Relaxed crystal structures

Pd3AgGe (I4/mmm), relaxed in r2SCAN:
{"group": "I4/mmm", "cell": {"a": 2.987, "c": 35.561}, "sites": [["Pd", "4e", 0, 0, 0.0373], ["Pd", "4e", 0, 0, 0.1196], ["Pd", "4e", 0, 0, 0.328], ["Ag", "4e", 0, 0, 0.2231], ["Ge", "4e", 0, 0, 0.4219]]}

Pd3AgGe (Pbcm), relaxed in r2SCAN:
{"group": "Pbcm", "cell": {"a": 4.926, "b": 6.29, "c": 10.313}, "sites": [["Ag", "4c", 0.4021, 0.25, 0], ["Pd", "4d", 0.6345, 0.447, 0.25], ["Ge", "4d", 0.1734, 0.3086, 0.25], ["Pd", "8e", 0.1149, 0.608, 0.104]]}

Pd3Ge (Cmcm), relaxed in r2SCAN:
{"group": "Cmcm", "cell": {"a": 4.002, "b": 15.838, "c": 4.045}, "sites": [["Pd", "4c", 0, 0.2495, 0.25], ["Pd", "4c", 0, 0.0644, 0.25], ["Pd", "4c", 0, 0.4361, 0.25], ["Ge", "4c", 0, 0.8465, 0.25]]}

Pd3AgGe (P4/nmm), relaxed in r2SCAN:
{"group": "P4/nmm", "origin": 1, "cell": {"a": 4.037, "c": 9.969}, "sites": [["Pd", "2a", 0, 0, 0], ["Pd", "4f", 0, 0, 0.2952], ["Ge", "2c", 0, 0.5, 0.1531], ["Ag", "2c", 0, 0.5, 0.5014]]}

Pd3AgGe (P21/c), relaxed in r2SCAN:
{"group": "P2_1/c", "cell": {"a": 40.828, "b": 5.34, "c": 5.753, "beta": 90.88}, "sites": [["Pd", "4e", 0.0077, 0.1873, 0.1871], ["Pd", "4e", 0.048, 0.5767, 0.0035], ["Pd", "4e", 0.0883, 0.1872, 0.1957], ["Pd", "4e", 0.1038, 0.6873, 0.325], ["Pd", "4e", 0.144, 0.0768, 0.5171], ["Pd", "4e", 0.1843, 0.6871, 0.3338], ["Pd", "4e", 0.1998, 0.1871, 0.2074], ["Pd", "4e", 0.2402, 0.5776, 0.0239], ["Pd", "4e", 0.2805, 0.1871, 0.2156], ["Pd", "4e", 0.296, 0.6857, 0.3474], ["Pd", "4e", 0.3374, 0.0942, 0.5391], ["Pd", "4e", 0.3755, 0.6795, 0.356], ["Ag", "4e", 0.3968, 0.1787, 0.2358], ["Ag", "4e", 0.4311, 0.6451, 0.0824], ["Ag", "4e", 0.4551, 0.1477, 0.9631], ["Ag", "4e", 0.4878, 0.6522, 0.8128], ["Ge", "4e", 0.048, 0.0265, 0.9166], ["Ge", "4e", 0.1441, 0.5266, 0.6042], ["Ge", "4e", 0.2401, 0.0278, 0.9368], ["Ge", "4e", 0.3358, 0.5395, 0.6341]]}

Pd3AgGe (P-1), relaxed in r2SCAN:
{"group": "P-1", "cell": {"a": 5.705, "b": 5.584, "c": 39.442, "alpha": 91.99, "beta": 92.46, "gamma": 89.9}, "sites": [["Pd", "2i", 0.1949, 0.3083, 0.0086], ["Pd", "2i", 0.6951, 0.1958, 0.0086], ["Pd", "2i", 0.015, 0.9342, 0.0485], ["Pd", "2i", 0.514, 0.5894, 0.0485], ["Ge", "2i", 0.9328, 0.502, 0.0484], ["Ge", "2i", 0.4332, 0.0219, 0.0484], ["Pd", "2i", 0.2181, 0.328, 0.0885], ["Pd", "2i", 0.7181, 0.2155, 0.0884], ["Pd", "2i", 0.8399, 0.719, 0.1055], ["Pd", "2i", 0.3398, 0.8329, 0.1055], ["Pd", "2i", 0.043, 0.1126, 0.1455], ["Pd", "2i", 0.544, 0.4595, 0.1456], ["Ge", "2i", 0.1262, 0.5468, 0.1454], ["Ge", "2i", 0.6256, 0.0251, 0.1454], ["Pd", "2i", 0.8656, 0.7364, 0.1857], ["Pd", "2i", 0.3654, 0.8553, 0.1857], ["Pd", "2i", 0.2476, 0.3589, 0.2022], ["Pd", "2i", 0.7478, 0.2403, 0.2023], ["Pd", "2i", 0.0696, 0.9926, 0.2414], ["Pd", "2i", 0.5685, 0.6264, 0.2414], ["Ge", "2i", 0.9966, 0.5481, 0.2436], ["Ge", "2i", 0.4971, 0.0722, 0.2436], ["Pd", "2i", 0.2773, 0.3677, 0.287], ["Pd", "2i", 0.7777, 0.2743, 0.2869], ["Pd", "2i", 0.8725, 0.7742, 0.2958], ["Pd", "2i", 0.3729, 0.8725, 0.2959], ["Ge", "2i", 0.0789, 0.0925, 0.329], ["Ge", "2i", 0.5794, 0.5693, 0.3289], ["Pd", "2i", 0.3358, 0.3432, 0.3663], ["Pd", "2i", 0.8361, 0.3382, 0.3663], ["Pd", "2i", 0.3369, 0.8409, 0.3669], ["Pd", "2i", 0.8363, 0.8405, 0.367], ["Ag", "2i", 0.1016, 0.1045, 0.4193], ["Ag", "2i", 0.601, 0.1042, 0.4187], ["Ag", "2i", 0.1011, 0.6039, 0.4187], ["Ag", "2i", 0.6018, 0.6036, 0.4193], ["Ag", "2i", 0.3671, 0.368, 0.4729], ["Ag", "2i", 0.8673, 0.3677, 0.473], ["Ag", "2i", 0.3672, 0.868, 0.4729], ["Ag", "2i", 0.867, 0.8682, 0.4728]]}

Pd3AgGe (Amm2), relaxed in r2SCAN:
{"group": "Amm2", "cell": {"a": 4.037, "b": 4.055, "c": 29.757}, "sites": [["Ge", "2a", 0, 0, 0], ["Ge", "2b", 0.5, 0, 0.6016], ["Ge", "2b", 0.5, 0, 0.3983], ["Pd", "2b", 0.5, 0, 0.0499], ["Pd", "2b", 0.5, 0, 0.9499], ["Pd", "2a", 0, 0, 0.5496], ["Pd", "2a", 0, 0, 0.4498], ["Pd", "2b", 0.5, 0, 0.1482], ["Pd", "2b", 0.5, 0, 0.8513], ["Pd", "2a", 0, 0, 0.6486], ["Pd", "2a", 0, 0, 0.3509], ["Ag", "2a", 0, 0, 0.2149], ["Pd", "2b", 0.5, 0, 0.7155], ["Ag", "2a", 0, 0, 0.783], ["Ag", "2b", 0.5, 0, 0.2824]]}

Pd3AgGe (P21/c), relaxed in r2SCAN:
{"group": "P2_1/c", "cell": {"a": 27.964, "b": 5.838, "c": 5.719, "beta": 95.98}, "sites": [["Pd", "4e", 0.0105, 0.2358, 0.0122], ["Pd", "4e", 0.0691, 0.5636, 0.2543], ["Pd", "4e", 0.1214, 0.1868, 0.1089], ["Pd", "4e", 0.1411, 0.6463, 0.9521], ["Pd", "4e", 0.2195, 0.1681, 0.522], ["Pd", "4e", 0.2288, 0.6737, 0.6902], ["Pd", "4e", 0.287, 0.0278, 0.8841], ["Pd", "4e", 0.3512, 0.7525, 0.1745], ["Pd", "4e", 0.3581, 0.2451, 0.18], ["Ag", "4e", 0.4256, 0.5069, 0.4621], ["Ag", "4e", 0.4269, 0.5066, 0.9646], ["Ag", "4e", 0.4988, 0.25, 0.2495], ["Ge", "4e", 0.0569, 0.5219, 0.8031], ["Ge", "4e", 0.1769, 0.0029, 0.8408], ["Ge", "4e", 0.3, 0.019, 0.4121]]}
